Relaxed crystal structures

Y2TaReB8 (Pmc21), relaxed in r2SCAN:
{"group": "Pmc2_1", "cell": {"a": 3.616, "b": 11.689, "c": 6.045}, "sites": [["Y", "2a", 0, 0.8985, 0.125], ["Y", "2a", 0, 0.5988, 0.8712], ["Ta", "2a", 0, 0.1676, 0.128], ["Re", "2a", 0, 0.3377, 0.8653], ["B", "2b", 0.5, 0.0628, 0.2851], ["B", "2b", 0.5, 0.4354, 0.7115], ["B", "2b", 0.5, 0.2216, 0.3652], ["B", "2b", 0.5, 0.2845, 0.633], ["B", "2b", 0.5, 0.7931, 0.3782], ["B", "2b", 0.5, 0.6986, 0.6057], ["B", "2b", 0.5, 0.9423, 0.4696], ["B", "2b", 0.5, 0.5567, 0.5179]]}

YTaPt2Sn2 (I-42d), relaxed in r2SCAN:
{"group": "I-42d", "cell": {"a": 6.385, "c": 12.858}, "sites": [["Y", "4a", 0, 0, 0], ["Ta", "4b", 0, 0, 0.5], ["Pt", "8d", 0.2803, 0.25, 0.125], ["Sn", "8c", 0, 0, 0.2454]]}

YTaIr2Sb2 (I-42d), relaxed in r2SCAN:
{"group": "I-42d", "cell": {"a": 6.351, "c": 12.734}, "sites": [["Y", "4a", 0, 0, 0], ["Ta", "4b", 0, 0, 0.5], ["Ir", "8d", 0.2826, 0.25, 0.125], ["Sb", "8c", 0, 0, 0.2462]]}

Y2TaIr2PtSb3 (I-4m2), relaxed in r2SCAN:
{"group": "I-4m2", "cell": {"a": 4.549, "c": 19.265}, "sites": [["Ta", "2a", 0, 0, 0], ["Y", "4e", 0, 0, 0.3349], ["Ir", "4f", 0, 0.5, 0.0721], ["Pt", "2d", 0, 0.5, 0.75], ["Sb", "2b", 0, 0, 0.5], ["Sb", "4e", 0, 0, 0.1607]]}

YTaRhIrSb2 (I212121), relaxed in r2SCAN:
{"group": "I2_12_12_1", "cell": {"a": 6.328, "b": 6.343, "c": 12.708}, "sites": [["Y", "4c", 0, 0.25, 0.3748], ["Ta", "4c", 0, 0.25, 0.8742], ["Ir", "4a", 0.2842, 0, 0.25], ["Rh", "4b", 0.25, 0.4696, 0], ["Sb", "4c", 0, 0.25, 0.1269], ["Sb", "4c", 0, 0.25, 0.6199]]}

YTaOsPtSb2 (Pmn21), relaxed in r2SCAN:
{"group": "Pmn2_1", "cell": {"a": 4.488, "b": 9.058, "c": 6.404}, "sites": [["Ta", "2a", 0, 0.1153, 0], ["Y", "2a", 0, 0.6275, -0.011], ["Os", "2a", 0, 0.8927, 0.2599], ["Pt", "2a", 0, 0.3568, 0.2252], ["Sb", "2a", 0, 0.1215, 0.5148], ["Sb", "2a", 0, 0.6338, 0.4791]]}

YTaIr2Sb2 (Pmn21), relaxed in r2SCAN:
{"group": "Pmn2_1", "cell": {"a": 4.49, "b": 9.041, "c": 6.354}, "sites": [["Ta", "2a", 0, 0.1187, 0], ["Y", "2a", 0, 0.6239, -0.0126], ["Ir", "2a", 0, 0.8914, 0.2622], ["Ir", "2a", 0, 0.3486, 0.2186], ["Sb", "2a", 0, 0.127, 0.5079], ["Sb", "2a", 0, 0.6287, 0.483]]}

Y3Ta3OsIr4PtSb6 (Pmm2), relaxed in r2SCAN:
{"group": "Pmm2", "cell": {"a": 4.493, "b": 13.546, "c": 6.373}, "sites": [["Ta", "1a", 0, 0, 0], ["Os", "1c", 0.5, 0, 0.7486], ["Sb", "1a", 0, 0, 0.5131], ["Ta", "2h", 0.5, 0.1586, 0.4899], ["Ir", "2g", 0, 0.1515, 0.2528], ["Sb", "2h", 0.5, 0.1609, -0.0042], ["Y", "2g", 0, 0.328, 0.9797], ["Ir", "2h", 0.5, 0.311, 0.7115], ["Sb", "2g", 0, 0.3258, 0.4789], ["Y", "1d", 0.5, 0.5, 0.4831], ["Pt", "1b", 0, 0.5, 0.2281], ["Sb", "1d", 0.5, 0.5, 0.9681]]}

YTaIr2Sb2 (Pmm2), relaxed in r2SCAN:
{"group": "Pmm2", "cell": {"a": 4.485, "b": 13.563, "c": 6.374}, "sites": [["Ta", "1a", 0, 0, 0], ["Ir", "1c", 0.5, 0, 0.7509], ["Sb", "1a", 0, 0, 0.5104], ["Ta", "2h", 0.5, 0.16, 0.4844], ["Ir", "2g", 0, 0.1501, 0.2496], ["Sb", "2h", 0.5, 0.163, -0.0065], ["Y", "2g", 0, 0.3309, 0.9752], ["Ir", "2h", 0.5, 0.3076, 0.7059], ["Sb", "2g", 0, 0.3302, 0.4716], ["Y", "1d", 0.5, 0.5, 0.4891], ["Ir", "1b", 0, 0.5, 0.2292], ["Sb", "1d", 0.5, 0.5, 0.9825]]}

Y3Ta3NiOsIr4Sb6 (Pmm2), relaxed in r2SCAN:
{"group": "Pmm2", "cell": {"a": 4.467, "b": 13.448, "c": 6.329}, "sites": [["Ta", "1a", 0, 0, 0], ["Os", "1c", 0.5, 0, 0.7487], ["Sb", "1a", 0, 0, 0.5114], ["Ta", "2h", 0.5, 0.1607, 0.4897], ["Ir", "2g", 0, 0.1536, 0.2524], ["Sb", "2h", 0.5, 0.163, 0.9943], ["Y", "2g", 0, 0.3333, 0.9828], ["Ir", "2h", 0.5, 0.3145, 0.7117], ["Sb", "2g", 0, 0.331, 0.4755], ["Y", "1d", 0.5, 0.5, 0.4706], ["Ni", "1b", 0, 0.5, 0.2277], ["Sb", "1d", 0.5, 0.5, 0.9746]]}

Y3Ta3OsIr4PtSb6 (Pmm2), relaxed in r2SCAN:
{"group": "Pmm2", "cell": {"a": 4.501, "b": 4.502, "c": 19.084}, "sites": [["Ta", "1a", 0, 0, 0], ["Os", "1b", 0, 0.5, 0.0796], ["Ta", "1d", 0.5, 0.5, 0.1594], ["Ir", "1c", 0.5, 0, 0.2321], ["Y", "1a", 0, 0, 0.3246], ["Ir", "1b", 0, 0.5, 0.4172], ["Ta", "1d", 0.5, 0.5, 0.4908], ["Ir", "1c", 0.5, 0, 0.5647], ["Y", "1a", 0, 0, 0.6591], ["Pt", "1b", 0, 0.5, 0.7458], ["Y", "1d", 0.5, 0.5, 0.8325], ["Ir", "1c", 0.5, 0, 0.9271], ["Sb", "1d", 0.5, 0.5, 0.0012], ["Sb", "1a", 0, 0, 0.1578], ["Sb", "1d", 0.5, 0.5, 0.325], ["Sb", "1a", 0, 0, 0.4912], ["Sb", "1d", 0.5, 0.5, 0.6546], ["Sb", "1a", 0, 0, 0.8365]]}

Y3Ta3OsIr4PtSb6 (P-62m), relaxed in r2SCAN:
{"group": "P-62m", "cell": {"a": 7.337, "c": 7.787}, "sites": [["Y", "3f", 0.6072, 0, 0], ["Ta", "3g", 0.6282, 0, 0.5], ["Sb", "6i", 0.2791, 0, 0.2592], ["Ir", "4h", "1/3", "2/3", 0.3179], ["Pt", "1a", 0, 0, 0], ["Os", "1b", 0, 0, 0.5]]}
